Relaxed structures from a DFT study of the etch step (*O)2SiF2 + COF2(g) → (*O)SiF3 + *OCOF (COF2 breaking the Si-O back bond; once the site has reacted with 1 HF) on amorphous SiO2 with 4.1 OH per nm²

They can include metastable forms, forms that only their symmetry keeps from distorting, and reference structures, such as a clean host or a free molecule. Many lattices were held, and may come from another functional. Learned potentials proposed many of the starting structures, and made any amorphous part.

A slab (1 C, 4 F, 12 H, 60 O and 29 Si atoms), relaxed in r2SCAN+rVV10 with the first 34 atoms held:
106
Lattice="12.0481 0 0 -0.1842 12.0409 0 0 0 27.5" pbc="T T F"
H 6.495 8.504 6
H 1.397 2.37 6.221
H 5.891 4.253 6.189
H 11.44 11.547 6.235
O 0.269 11.591 6.618
O 0.771 2.226 6.933
O 8.161 3.645 7.092
H 10.633 4.226 7.212
Si 6.606 3.958 7.436
Si 6.571 8.685 7.449
Si 0.771 0.764 7.654
O 7.192 10.182 7.743
H 2.94 4.14 7.884
Si 9.444 3.98 8.027
O 5.941 2.668 8.148
O 7.549 7.546 8.092
O 5.076 8.57 8.086
O 2.237 0.405 8.21
O 6.488 5.182 8.481
O 9.145 0.083 8.704
O 11.695 0.874 8.784
O 9.067 5.368 8.81
O 3.884 10.753 8.875
O 9.703 2.679 8.951
Si 7.654 6.183 8.968
Si 7.948 10.878 9
Si 3.326 0.06 9.347
Si 10.2 1.178 9.301
Si 4.285 9.267 9.312
O 8.806 9.659 9.647
O 2.968 8.441 9.835
O 6.863 11.426 10.101
O 5.329 9.28 10.562
O 2.308 11.819 10.685
Si 2.944 4.271 9.349
O 2.97 5.87 9.488
Si 5.343 2.521 9.648
O 4.481 1.149 9.659
O 4.313 3.707 10.001
O 1.715 3.58 10.186
O 7.335 6.47 10.519
Si 2.863 7.02 10.588
O 6.569 2.666 10.693
O 10.26 1.038 10.906
Si 9.275 9.518 11.195
O 1.452 6.79 11.347
O 10.821 9.889 11.405
O 4.167 7.033 11.568
Si 1.276 3.253 11.726
O 9.003 8.039 11.75
Si 7.159 11.542 11.705
O 11.713 3.07 11.782
O 9.037 3.15 11.88
Si 7.69 7.11 11.948
Si 4.995 8.399 11.914
Si 10.366 2.207 12.032
Si 7.521 2.558 12.005
O 8.385 10.554 12.071
Si 2.048 0.27 12.152
O 7.75 0.97 12.176
O 2.021 1.896 12.249
O 0.36 11.774 12.327
O 6.44 8.001 12.501
O 1.68 4.527 12.673
Si 11.632 10.412 12.698
O 5.976 11.143 12.744
Si 1.213 6.088 12.796
O 4.036 9.237 12.907
O 8.016 6.005 13.055
O 0.584 9.221 13.119
O 6.889 3.232 13.328
O 11.738 6.178 13.345
O 2.797 11.596 13.272
O 10.396 1.512 13.489
H 6.023 2.924 13.64
O 2.057 7.054 13.815
O 10.631 10.881 13.897
Si 3.433 10.281 13.985
O 4.449 2.189 14.27
Si 1.299 8.411 14.343
H 7.977 9.759 14.413
Si 6.136 11.017 14.367
Si 10.716 0.33 14.549
Si 8.338 6.182 14.645
O 9.697 7.079 14.783
O 7.098 9.781 14.816
H 8.151 3.984 14.948
Si 11.242 6.614 14.862
O 2.381 9.468 14.923
O 4.645 10.789 14.939
O 6.896 0.353 14.997
O 0.077 0.597 15.3
O 8.687 4.725 15.26
H 6.95 7.826 15.292
O 0.132 7.876 15.333
C 4.11 1.87 15.355
O 7.126 6.886 15.437
O 9.49 0.289 15.609
H 0.219 1.44 15.737
F 2.939 1.378 15.666
O 11.433 5.383 15.894
H 10.631 4.848 15.989
Si 8.031 0.729 16.074
F 7.962 2.286 16.286
F 4.829 1.96 16.443
F 7.712 0.06 17.456

A slab (1 C, 4 F, 12 H, 60 O and 29 Si atoms), relaxed in r2SCAN+rVV10 with the first 34 atoms held:
106
Lattice="12.0481 0 0 -0.1842 12.0409 0 0 0 27.5" pbc="T T F"
H 6.495 8.504 6
H 1.397 2.37 6.221
H 5.891 4.253 6.189
H 11.44 11.547 6.235
O 0.269 11.591 6.618
O 0.771 2.226 6.933
O 8.161 3.645 7.092
H 10.633 4.226 7.212
Si 6.606 3.958 7.436
Si 6.571 8.685 7.449
Si 0.771 0.764 7.654
O 7.192 10.182 7.743
H 2.94 4.14 7.884
Si 9.444 3.98 8.027
O 5.941 2.668 8.148
O 7.549 7.546 8.092
O 5.076 8.57 8.086
O 2.237 0.405 8.21
O 6.488 5.182 8.481
O 9.145 0.083 8.704
O 11.695 0.874 8.784
O 9.067 5.368 8.81
O 3.884 10.753 8.875
O 9.703 2.679 8.951
Si 7.654 6.183 8.968
Si 7.948 10.878 9
Si 3.326 0.06 9.347
Si 10.2 1.178 9.301
Si 4.285 9.267 9.312
O 8.806 9.659 9.647
O 2.968 8.441 9.835
O 6.863 11.426 10.101
O 5.329 9.28 10.562
O 2.308 11.819 10.685
Si 2.955 4.267 9.347
O 2.959 5.866 9.479
Si 5.348 2.519 9.648
O 4.479 1.152 9.661
O 4.33 3.715 10
O 1.737 3.554 10.177
O 7.331 6.481 10.518
Si 2.862 7.015 10.582
O 6.583 2.649 10.683
O 10.261 1.029 10.906
Si 9.267 9.522 11.198
O 1.452 6.787 11.344
O 10.811 9.9 11.409
O 4.177 7.015 11.548
Si 1.294 3.239 11.717
Si 7.154 11.547 11.705
O 11.73 3.065 11.75
O 8.996 8.045 11.754
O 9.05 3.145 11.86
Si 4.985 8.389 11.905
Si 10.382 2.212 12.017
Si 7.531 2.562 11.999
Si 7.679 7.122 11.952
O 8.376 10.561 12.069
Si 2.061 0.256 12.162
O 7.74 0.972 12.204
O 2.033 1.883 12.257
O 0.378 11.75 12.35
O 6.43 8.017 12.512
O 1.694 4.516 12.654
Si 11.618 10.404 12.711
O 5.957 11.154 12.739
Si 1.216 6.071 12.787
O 3.987 9.216 12.866
O 8.001 6.015 13.055
O 0.531 9.189 13.145
O 6.912 3.286 13.295
O 11.74 6.14 13.342
O 2.819 11.589 13.284
O 10.439 1.537 13.481
H 6.088 2.974 13.72
O 2.051 7.038 13.809
O 10.611 10.902 13.899
Si 3.408 10.236 13.976
Si 1.273 8.375 14.352
Si 6.074 11.102 14.365
Si 10.746 0.358 14.541
Si 8.32 6.165 14.648
H 8.142 10.244 14.572
H 8.082 3.986 14.755
O 9.703 7.017 14.804
O 6.474 0.609 14.943
Si 11.244 6.551 14.865
O 2.348 9.445 14.917
O 7.242 10.138 14.907
O 4.644 10.657 14.938
O 5.048 2.346 14.978
O 8.58 4.674 15.228
O 0.106 0.588 15.3
O 7.14 6.922 15.443
O 0.128 7.814 15.35
H 7.064 7.88 15.36
C 5.54 1.377 15.473
O 9.484 0.336 15.57
H 0.309 1.428 15.72
O 11.437 5.304 15.877
H 10.634 4.779 15.996
F 5.208 0.976 16.69
F 7.986 2.177 16.664
Si 8.918 0.941 16.932
F 7.897 11.906 17.695
F 10.098 1.436 17.84

A slab (1 C, 4 F, 12 H, 60 O and 29 Si atoms), relaxed in r2SCAN+rVV10 with the first 34 atoms held:
106
Lattice="12.0481 0 0 -0.1842 12.0409 0 0 0 27.5" pbc="T T F"
H 6.495 8.504 6
H 1.397 2.37 6.221
H 5.891 4.253 6.189
H 11.44 11.547 6.235
O 0.269 11.591 6.618
O 0.771 2.226 6.933
O 8.161 3.645 7.092
H 10.633 4.226 7.212
Si 6.606 3.958 7.436
Si 6.571 8.685 7.449
Si 0.771 0.764 7.654
O 7.192 10.182 7.743
H 2.94 4.14 7.884
Si 9.444 3.98 8.027
O 5.941 2.668 8.148
O 7.549 7.546 8.092
O 5.076 8.57 8.086
O 2.237 0.405 8.21
O 6.488 5.182 8.481
O 9.145 0.083 8.704
O 11.695 0.874 8.784
O 9.067 5.368 8.81
O 3.884 10.753 8.875
O 9.703 2.679 8.951
Si 7.654 6.183 8.968
Si 7.948 10.878 9
Si 3.326 0.06 9.347
Si 10.2 1.178 9.301
Si 4.285 9.267 9.312
O 8.806 9.659 9.647
O 2.968 8.441 9.835
O 6.863 11.426 10.101
O 5.329 9.28 10.562
O 2.308 11.819 10.685
Si 2.958 4.265 9.348
O 2.973 5.864 9.486
Si 5.351 2.514 9.646
O 4.478 1.15 9.658
O 4.325 3.705 10.005
O 1.727 3.564 10.178
O 7.35 6.471 10.524
Si 2.866 7.018 10.582
O 6.602 2.637 10.651
O 10.266 1.039 10.906
Si 9.269 9.528 11.198
O 1.449 6.78 11.336
O 10.814 9.905 11.402
O 4.165 7.029 11.566
Si 1.283 3.237 11.712
Si 7.155 11.56 11.708
O 11.723 3.068 11.777
O 9.005 8.051 11.767
O 9.043 3.151 11.893
Si 4.992 8.398 11.913
Si 10.368 2.207 12.035
Si 7.511 2.569 11.994
Si 7.694 7.117 11.954
O 8.372 10.557 12.073
Si 2.059 0.257 12.159
O 7.768 0.982 12.179
O 2.033 1.891 12.265
O 0.369 11.769 12.333
O 6.435 7.996 12.502
O 1.711 4.511 12.661
Si 11.626 10.415 12.701
Si 1.22 6.071 12.777
O 5.97 11.173 12.752
O 4.023 9.233 12.896
O 8.034 6.025 13.07
O 0.568 9.207 13.106
O 6.694 3.238 13.197
O 11.746 6.104 13.342
O 2.808 11.594 13.283
O 10.428 1.516 13.49
O 2.043 7.037 13.812
H 7.205 3.649 13.921
O 10.627 10.881 13.9
Si 3.437 10.27 13.993
Si 1.279 8.4 14.331
H 7.988 9.818 14.31
Si 6.137 11.037 14.377
Si 10.738 0.337 14.556
Si 8.285 6.132 14.673
O 7.142 9.812 14.781
F 3.45 2.242 14.907
Si 11.297 6.503 14.882
O 9.727 6.843 14.923
O 2.366 9.451 14.912
O 4.659 10.737 14.947
O 6.891 0.36 15.043
O 8.245 4.562 15.095
C 2.689 3.256 15.198
F 3.392 4.35 15.176
O 0.094 0.594 15.308
O 0.103 7.849 15.304
H 7.061 7.905 15.342
H 0.429 1.491 15.424
O 1.533 3.191 15.462
O 7.142 6.946 15.459
O 9.504 0.292 15.603
H 0.269 4.701 15.806
O 11.548 5.276 15.899
H 8.324 4.263 16.004
Si 8.045 0.658 16.124
F 7.968 2.191 16.495
F 7.577 11.91 17.452

A slab (1 C, 4 F, 12 H, 60 O and 29 Si atoms), relaxed in r2SCAN+rVV10 with the first 34 atoms held:
106
Lattice="12.0481 0 0 -0.1842 12.0409 0 0 0 27.5" pbc="T T F"
H 6.495 8.504 6
H 1.397 2.37 6.221
H 5.891 4.253 6.189
H 11.44 11.547 6.235
O 0.269 11.591 6.618
O 0.771 2.226 6.933
O 8.161 3.645 7.092
H 10.633 4.226 7.212
Si 6.606 3.958 7.436
Si 6.571 8.685 7.449
Si 0.771 0.764 7.654
O 7.192 10.182 7.743
H 2.94 4.14 7.884
Si 9.444 3.98 8.027
O 5.941 2.668 8.148
O 7.549 7.546 8.092
O 5.076 8.57 8.086
O 2.237 0.405 8.21
O 6.488 5.182 8.481
O 9.145 0.083 8.704
O 11.695 0.874 8.784
O 9.067 5.368 8.81
O 3.884 10.753 8.875
O 9.703 2.679 8.951
Si 7.654 6.183 8.968
Si 7.948 10.878 9
Si 3.326 0.06 9.347
Si 10.2 1.178 9.301
Si 4.285 9.267 9.312
O 8.806 9.659 9.647
O 2.968 8.441 9.835
O 6.863 11.426 10.101
O 5.329 9.28 10.562
O 2.308 11.819 10.685
Si 2.964 4.273 9.353
O 2.994 5.872 9.484
Si 5.353 2.512 9.641
O 4.482 1.148 9.661
O 4.331 3.702 10.009
O 1.733 3.599 10.2
O 7.348 6.46 10.531
O 6.636 2.642 10.607
Si 2.865 7.019 10.586
O 10.258 1.022 10.905
Si 9.276 9.531 11.197
O 1.451 6.77 11.338
O 10.834 9.87 11.378
O 4.162 7.036 11.574
Si 1.287 3.256 11.733
Si 7.159 11.56 11.71
O 11.729 3.054 11.778
O 8.977 8.06 11.782
O 9.065 3.132 11.862
Si 4.977 8.413 11.917
Si 10.385 2.185 12.037
Si 7.528 2.578 11.961
Si 7.671 7.123 11.961
O 8.417 10.606 12.053
Si 2.06 0.276 12.155
O 7.69 0.998 12.223
O 2.046 1.906 12.255
O 0.365 11.788 12.313
O 6.417 8.002 12.512
O 1.676 4.529 12.7
Si 11.648 10.412 12.665
Si 1.207 6.099 12.799
O 5.998 11.107 12.75
O 4.004 9.254 12.883
O 7.951 6.001 13.093
O 0.636 9.241 13.056
O 6.775 3.333 13.173
H 6.948 4.287 13.187
O 11.732 6.19 13.347
O 2.816 11.626 13.282
O 10.426 1.489 13.49
O 2.051 7.07 13.811
O 10.629 10.843 13.859
Si 3.446 10.302 13.988
Si 1.311 8.449 14.313
Si 6.16 11.011 14.378
Si 10.752 0.289 14.539
H 8.056 9.827 14.53
Si 8.334 6.244 14.684
O 9.69 7.137 14.726
F 3.477 2.987 14.766
Si 11.239 6.683 14.85
O 7.139 9.785 14.834
O 2.385 9.493 14.917
O 4.677 10.74 14.939
O 6.91 0.353 14.998
O 0.102 0.508 15.294
C 2.41 3.528 15.296
O 8.726 4.82 15.337
H 6.949 7.898 15.302
O 0.111 7.964 15.284
H 0.504 1.383 15.394
H 8.137 4.061 15.404
O 1.378 2.986 15.479
O 7.122 6.955 15.459
O 9.506 0.226 15.578
F 2.678 4.767 15.607
O 11.453 5.521 15.945
Si 8.071 0.745 16.035
H 10.711 4.908 16.034
F 8.062 2.321 16.16
F 7.749 0.181 17.461

A slab (1 C, 4 F, 12 H, 60 O and 29 Si atoms), relaxed in r2SCAN+rVV10 with the first 34 atoms held:
106
Lattice="12.0481 0 0 -0.1842 12.0409 0 0 0 27.5" pbc="T T F"
H 6.495 8.504 6
H 1.397 2.37 6.221
H 5.891 4.253 6.189
H 11.44 11.547 6.235
O 0.269 11.591 6.618
O 0.771 2.226 6.933
O 8.161 3.645 7.092
H 10.633 4.226 7.212
Si 6.606 3.958 7.436
Si 6.571 8.685 7.449
Si 0.771 0.764 7.654
O 7.192 10.182 7.743
H 2.94 4.14 7.884
Si 9.444 3.98 8.027
O 5.941 2.668 8.148
O 7.549 7.546 8.092
O 5.076 8.57 8.086
O 2.237 0.405 8.21
O 6.488 5.182 8.481
O 9.145 0.083 8.704
O 11.695 0.874 8.784
O 9.067 5.368 8.81
O 3.884 10.753 8.875
O 9.703 2.679 8.951
Si 7.654 6.183 8.968
Si 7.948 10.878 9
Si 3.326 0.06 9.347
Si 10.2 1.178 9.301
Si 4.285 9.267 9.312
O 8.806 9.659 9.647
O 2.968 8.441 9.835
O 6.863 11.426 10.101
O 5.329 9.28 10.562
O 2.308 11.819 10.685
Si 2.946 4.272 9.35
O 2.97 5.87 9.489
Si 5.345 2.52 9.648
O 4.482 1.149 9.659
O 4.317 3.707 10.001
O 1.718 3.583 10.188
O 7.335 6.475 10.518
Si 2.862 7.02 10.589
O 6.575 2.663 10.69
O 10.261 1.032 10.905
Si 9.275 9.519 11.194
O 1.452 6.792 11.351
O 10.823 9.892 11.389
O 4.167 7.032 11.568
Si 1.278 3.255 11.729
Si 7.159 11.542 11.706
O 11.716 3.065 11.78
O 9.003 8.042 11.754
O 9.047 3.14 11.889
Si 7.689 7.113 11.949
Si 4.993 8.399 11.914
Si 10.375 2.197 12.035
Si 7.527 2.557 12.003
O 8.386 10.555 12.071
Si 2.051 0.275 12.151
O 7.751 0.969 12.181
O 2.027 1.898 12.245
O 0.362 11.779 12.33
O 6.438 8.003 12.503
O 1.677 4.529 12.675
Si 11.639 10.409 12.681
O 5.977 11.145 12.749
Si 1.209 6.088 12.799
O 4.027 9.236 12.9
O 8.015 6.005 13.05
O 0.603 9.222 13.087
O 6.894 3.241 13.319
O 11.733 6.185 13.347
O 2.798 11.603 13.275
O 10.419 1.488 13.485
H 6.003 2.967 13.597
O 2.053 7.054 13.821
O 10.637 10.854 13.888
Si 3.432 10.283 13.979
O 4.433 2.25 14.145
Si 1.296 8.417 14.327
H 7.976 9.767 14.404
Si 6.131 11.021 14.373
Si 10.707 0.308 14.545
Si 8.342 6.165 14.641
O 9.69 7.076 14.786
O 7.104 9.794 14.822
H 8.166 3.967 14.913
Si 11.24 6.63 14.864
O 2.367 9.481 14.918
O 4.642 10.772 14.94
O 6.862 0.364 15.021
O 8.702 4.704 15.237
O 0.025 0.718 15.314
C 4.144 2.046 15.273
H 6.944 7.793 15.301
O 0.115 7.914 15.314
O 7.124 6.852 15.44
O 9.464 0.211 15.58
F 3.043 1.474 15.678
O 11.471 5.432 15.92
H 10.73 4.815 15.985
H 0.294 0.2 16.076
Si 8.03 0.705 16.076
F 8.012 2.262 16.288
F 4.865 2.364 16.316
F 7.721 0.04 17.463

A slab (1 C, 4 F, 12 H, 60 O and 29 Si atoms), relaxed in r2SCAN+rVV10 with the first 34 atoms held:
106
Lattice="12.0481 0 0 -0.1842 12.0409 0 0 0 27.5" pbc="T T F"
H 6.495 8.504 6
H 1.397 2.37 6.221
H 5.891 4.253 6.189
H 11.44 11.547 6.235
O 0.269 11.591 6.618
O 0.771 2.226 6.933
O 8.161 3.645 7.092
H 10.633 4.226 7.212
Si 6.606 3.958 7.436
Si 6.571 8.685 7.449
Si 0.771 0.764 7.654
O 7.192 10.182 7.743
H 2.94 4.14 7.884
Si 9.444 3.98 8.027
O 5.941 2.668 8.148
O 7.549 7.546 8.092
O 5.076 8.57 8.086
O 2.237 0.405 8.21
O 6.488 5.182 8.481
O 9.145 0.083 8.704
O 11.695 0.874 8.784
O 9.067 5.368 8.81
O 3.884 10.753 8.875
O 9.703 2.679 8.951
Si 7.654 6.183 8.968
Si 7.948 10.878 9
Si 3.326 0.06 9.347
Si 10.2 1.178 9.301
Si 4.285 9.267 9.312
O 8.806 9.659 9.647
O 2.968 8.441 9.835
O 6.863 11.426 10.101
O 5.329 9.28 10.562
O 2.308 11.819 10.685
Si 2.943 4.272 9.351
O 2.968 5.87 9.491
Si 5.344 2.521 9.648
O 4.482 1.149 9.66
O 4.313 3.706 10
O 1.715 3.582 10.189
O 7.334 6.471 10.518
Si 2.861 7.021 10.591
O 6.571 2.667 10.693
O 10.26 1.034 10.906
Si 9.276 9.518 11.194
O 1.45 6.792 11.352
O 10.825 9.887 11.395
O 4.166 7.034 11.57
Si 1.276 3.254 11.73
Si 7.16 11.541 11.705
O 11.714 3.063 11.787
O 9.002 8.04 11.752
O 9.042 3.144 11.885
Si 7.688 7.112 11.948
Si 4.993 8.402 11.915
Si 10.368 2.199 12.036
Si 7.523 2.557 12.005
O 8.389 10.556 12.07
Si 2.05 0.272 12.152
O 7.749 0.969 12.177
O 2.025 1.898 12.249
O 0.361 11.778 12.326
O 6.439 8.005 12.502
O 1.673 4.529 12.677
Si 11.639 10.409 12.686
O 5.979 11.139 12.745
Si 1.207 6.091 12.8
O 4.033 9.24 12.906
O 8.01 6.006 13.054
O 0.6 9.223 13.099
O 6.892 3.235 13.326
O 11.73 6.185 13.346
O 2.799 11.602 13.274
O 10.4 1.497 13.49
H 6.018 2.942 13.629
O 2.051 7.053 13.823
O 10.634 10.864 13.886
Si 3.432 10.284 13.985
O 4.43 2.244 14.249
Si 1.298 8.417 14.337
H 7.977 9.762 14.421
Si 6.135 11.02 14.369
Si 10.713 0.309 14.546
Si 8.329 6.188 14.644
O 9.684 7.092 14.778
O 7.099 9.788 14.824
Si 11.231 6.634 14.859
O 2.378 9.472 14.922
O 4.644 10.787 14.94
O 6.885 0.361 14.999
H 8.155 3.989 14.95
O 0.07 0.566 15.309
C 4.1 1.934 15.339
O 8.683 4.735 15.265
H 6.934 7.827 15.288
O 0.117 7.903 15.32
O 7.113 6.887 15.434
O 9.482 0.262 15.597
F 2.936 1.435 15.663
H 0.189 1.38 15.804
O 11.427 5.415 15.904
H 10.629 4.873 15.997
Si 8.031 0.729 16.066
F 7.99 2.289 16.266
F 4.826 2.043 16.422
F 7.711 0.077 17.457

A slab (1 C, 4 F, 12 H, 60 O and 29 Si atoms), relaxed in r2SCAN+rVV10 with the first 34 atoms held:
106
Lattice="12.0481 0 0 -0.1842 12.0409 0 0 0 27.5" pbc="T T F"
H 6.495 8.504 6
H 1.397 2.37 6.221
H 5.891 4.253 6.189
H 11.44 11.547 6.235
O 0.269 11.591 6.618
O 0.771 2.226 6.933
O 8.161 3.645 7.092
H 10.633 4.226 7.212
Si 6.606 3.958 7.436
Si 6.571 8.685 7.449
Si 0.771 0.764 7.654
O 7.192 10.182 7.743
H 2.94 4.14 7.884
Si 9.444 3.98 8.027
O 5.941 2.668 8.148
O 7.549 7.546 8.092
O 5.076 8.57 8.086
O 2.237 0.405 8.21
O 6.488 5.182 8.481
O 9.145 0.083 8.704
O 11.695 0.874 8.784
O 9.067 5.368 8.81
O 3.884 10.753 8.875
O 9.703 2.679 8.951
Si 7.654 6.183 8.968
Si 7.948 10.878 9
Si 3.326 0.06 9.347
Si 10.2 1.178 9.301
Si 4.285 9.267 9.312
O 8.806 9.659 9.647
O 2.968 8.441 9.835
O 6.863 11.426 10.101
O 5.329 9.28 10.562
O 2.308 11.819 10.685
Si 2.949 4.264 9.347
O 2.959 5.864 9.481
Si 5.345 2.518 9.645
O 4.477 1.151 9.659
O 4.32 3.709 10
O 1.721 3.56 10.177
O 7.352 6.482 10.527
Si 2.871 7.015 10.581
O 6.592 2.647 10.658
O 10.265 1.04 10.906
Si 9.273 9.54 11.198
O 1.462 6.787 11.35
O 10.825 9.906 11.401
O 4.184 7.018 11.548
Si 1.292 3.238 11.72
Si 7.157 11.551 11.711
O 11.726 3.065 11.788
O 9.008 8.063 11.764
O 9.037 3.15 11.882
Si 4.99 8.395 11.909
Si 10.365 2.218 12.019
Si 7.504 2.568 11.995
Si 7.694 7.138 11.957
O 8.407 10.595 12.056
Si 2.069 0.263 12.158
O 7.738 0.981 12.192
O 2.034 1.886 12.255
O 0.377 11.769 12.348
O 6.433 8.012 12.516
O 1.712 4.511 12.657
Si 11.647 10.401 12.691
Si 1.236 6.061 12.785
O 5.974 11.137 12.75
O 3.985 9.212 12.869
O 8.042 6.048 13.075
O 0.575 9.188 13.098
O 6.724 3.244 13.221
O 11.751 6.11 13.334
O 2.812 11.588 13.279
O 10.401 1.51 13.478
O 2.047 7.03 13.826
H 7.269 3.689 13.904
O 10.68 10.881 13.924
Si 3.424 10.249 13.974
Si 1.287 8.392 14.332
Si 6.074 11.194 14.386
Si 10.797 0.349 14.505
F 4.283 2.164 14.568
Si 8.321 6.121 14.672
O 6.446 0.689 14.899
Si 11.335 6.504 14.87
O 2.354 9.454 14.913
O 4.644 10.684 14.932
O 8.296 4.545 15.048
O 9.764 6.814 14.953
O 7.232 10.233 14.978
H 8.083 10.636 15.192
O 0.094 0.673 15.329
O 0.106 7.862 15.315
H 7.162 7.904 15.389
H 0.288 1.59 15.543
O 7.197 6.944 15.485
O 9.502 0.185 15.589
Si 5.42 1.734 15.556
O 11.761 5.236 15.791
H 8.585 4.144 15.873
F 6.207 2.988 16.068
C 9.132 1.182 16.364
O 9.544 2.302 16.378
H 11.765 5.34 16.745
F 4.715 1.106 16.811
F 8.189 0.761 17.201

A slab (1 C, 4 F, 12 H, 60 O and 29 Si atoms), relaxed in r2SCAN+rVV10 with the first 34 atoms held:
106
Lattice="12.0481 0 0 -0.1842 12.0409 0 0 0 27.5" pbc="T T F"
H 6.495 8.504 6
H 1.397 2.37 6.221
H 5.891 4.253 6.189
H 11.44 11.547 6.235
O 0.269 11.591 6.618
O 0.771 2.226 6.933
O 8.161 3.645 7.092
H 10.633 4.226 7.212
Si 6.606 3.958 7.436
Si 6.571 8.685 7.449
Si 0.771 0.764 7.654
O 7.192 10.182 7.743
H 2.94 4.14 7.884
Si 9.444 3.98 8.027
O 5.941 2.668 8.148
O 7.549 7.546 8.092
O 5.076 8.57 8.086
O 2.237 0.405 8.21
O 6.488 5.182 8.481
O 9.145 0.083 8.704
O 11.695 0.874 8.784
O 9.067 5.368 8.81
O 3.884 10.753 8.875
O 9.703 2.679 8.951
Si 7.654 6.183 8.968
Si 7.948 10.878 9
Si 3.326 0.06 9.347
Si 10.2 1.178 9.301
Si 4.285 9.267 9.312
O 8.806 9.659 9.647
O 2.968 8.441 9.835
O 6.863 11.426 10.101
O 5.329 9.28 10.562
O 2.308 11.819 10.685
Si 2.959 4.264 9.349
O 2.962 5.864 9.482
Si 5.353 2.515 9.65
O 4.478 1.151 9.658
O 4.334 3.713 10
O 1.738 3.56 10.184
O 7.35 6.478 10.525
Si 2.869 7.015 10.581
O 6.601 2.629 10.666
O 10.264 1.035 10.906
Si 9.267 9.531 11.196
O 1.458 6.79 11.349
O 10.81 9.923 11.392
O 4.184 7.015 11.546
Si 1.298 3.236 11.725
Si 7.144 11.556 11.706
O 11.733 3.062 11.766
O 9.012 8.053 11.766
O 9.048 3.141 11.903
Si 4.991 8.391 11.906
Si 10.382 2.208 12.027
Si 7.516 2.559 12.008
Si 7.694 7.128 11.953
O 8.361 10.551 12.076
Si 2.075 0.261 12.165
O 7.763 0.97 12.197
O 2.044 1.885 12.257
O 0.386 11.763 12.365
O 6.44 8.016 12.506
O 1.699 4.516 12.663
Si 11.629 10.408 12.692
O 5.941 11.17 12.728
Si 1.219 6.067 12.784
O 3.988 9.204 12.871
O 8.026 6.037 13.075
O 0.549 9.187 13.098
O 6.723 3.228 13.229
O 11.742 6.123 13.349
O 2.83 11.585 13.28
O 10.461 1.507 13.48
O 2.039 7.032 13.826
H 7.243 3.709 13.904
O 10.622 10.878 13.893
Si 3.428 10.241 13.977
H 8.034 10.12 14.24
Si 1.269 8.393 14.328
Si 6.079 11.15 14.362
Si 10.768 0.341 14.53
Si 8.26 6.188 14.678
O 7.264 10.137 14.826
O 6.487 0.603 14.949
Si 11.294 6.518 14.888
O 9.725 6.841 14.916
O 2.34 9.459 14.906
O 4.658 10.648 14.941
F 4.372 2.163 15.02
O 8.163 4.638 15.159
O 0.059 0.712 15.347
O 0.099 7.86 15.317
O 7.147 7.075 15.43
H 7.148 8.039 15.35
O 9.424 0.349 15.534
Si 5.598 1.605 15.818
O 11.55 5.299 15.917
H 0.212 0.193 16.146
H 7.905 4.411 16.056
H 0.398 5.035 16.137
F 6.482 2.81 16.307
C 9.286 11.777 16.698
F 5.041 0.907 17.108
O 10.201 11.191 17.19
F 8.114 11.916 17.315

A slab (1 C, 4 F, 12 H, 60 O and 29 Si atoms), relaxed in r2SCAN+rVV10 with the first 34 atoms held:
106
Lattice="12.0481 0 0 -0.1842 12.0409 0 0 0 27.5" pbc="T T F"
H 6.495 8.504 6
H 1.397 2.37 6.221
H 5.891 4.253 6.189
H 11.44 11.547 6.235
O 0.269 11.591 6.618
O 0.771 2.226 6.933
O 8.161 3.645 7.092
H 10.633 4.226 7.212
Si 6.606 3.958 7.436
Si 6.571 8.685 7.449
Si 0.771 0.764 7.654
O 7.192 10.182 7.743
H 2.94 4.14 7.884
Si 9.444 3.98 8.027
O 5.941 2.668 8.148
O 7.549 7.546 8.092
O 5.076 8.57 8.086
O 2.237 0.405 8.21
O 6.488 5.182 8.481
O 9.145 0.083 8.704
O 11.695 0.874 8.784
O 9.067 5.368 8.81
O 3.884 10.753 8.875
O 9.703 2.679 8.951
Si 7.654 6.183 8.968
Si 7.948 10.878 9
Si 3.326 0.06 9.347
Si 10.2 1.178 9.301
Si 4.285 9.267 9.312
O 8.806 9.659 9.647
O 2.968 8.441 9.835
O 6.863 11.426 10.101
O 5.329 9.28 10.562
O 2.308 11.819 10.685
Si 2.959 4.262 9.35
O 2.968 5.861 9.491
Si 5.352 2.514 9.645
O 4.478 1.15 9.659
O 4.331 3.707 10.003
O 1.735 3.551 10.179
O 7.356 6.474 10.528
O 6.614 2.631 10.637
Si 2.868 7.017 10.585
O 10.262 1.036 10.906
Si 9.265 9.537 11.2
O 1.454 6.787 11.345
O 10.812 9.914 11.4
O 4.174 7.027 11.561
Si 1.297 3.234 11.72
Si 7.156 11.564 11.707
O 11.734 3.053 11.781
O 9.013 8.057 11.764
O 9.052 3.154 11.886
Si 4.995 8.397 11.913
Si 10.374 2.206 12.029
Si 7.52 2.574 11.98
Si 7.7 7.129 11.957
O 8.375 10.573 12.065
Si 2.06 0.259 12.156
O 7.761 0.987 12.19
O 2.042 1.885 12.267
O 0.364 11.779 12.328
O 6.441 8.009 12.509
O 1.706 4.512 12.654
Si 11.634 10.416 12.69
O 5.954 11.197 12.749
Si 1.218 6.061 12.78
O 4.02 9.224 12.896
O 8.045 6.043 13.083
O 0.576 9.21 13.094
O 6.702 3.249 13.177
O 11.729 6.104 13.32
O 2.791 11.573 13.279
O 10.415 1.513 13.49
O 2.024 7.034 13.821
H 7.192 3.726 13.878
O 10.658 10.885 13.913
Si 3.421 10.254 13.989
Si 1.267 8.397 14.327
Si 6.069 11.192 14.378
Si 10.781 0.346 14.539
F 4.655 1.601 14.671
Si 8.246 6.154 14.693
Si 11.316 6.484 14.862
O 2.354 9.442 14.917
O 7.222 10.207 14.938
O 4.639 10.729 14.945
O 6.618 0.661 14.976
O 9.737 6.738 14.979
H 8.129 10.541 14.964
O 8.073 4.604 15.149
O 0.133 0.664 15.289
H 0.469 1.564 15.291
C 5.845 1.684 15.287
O 0.066 7.865 15.288
H 7.175 8.044 15.318
O 7.165 7.085 15.44
O 9.567 0.248 15.633
O 11.804 5.229 15.769
O 6.118 2.572 16.023
H 7.729 4.322 16.002
H 11.783 5.315 16.725
F 9.041 2.447 16.956
Si 9.192 0.887 17.053
F 7.859 0.261 17.578
F 10.31 0.6 18.114
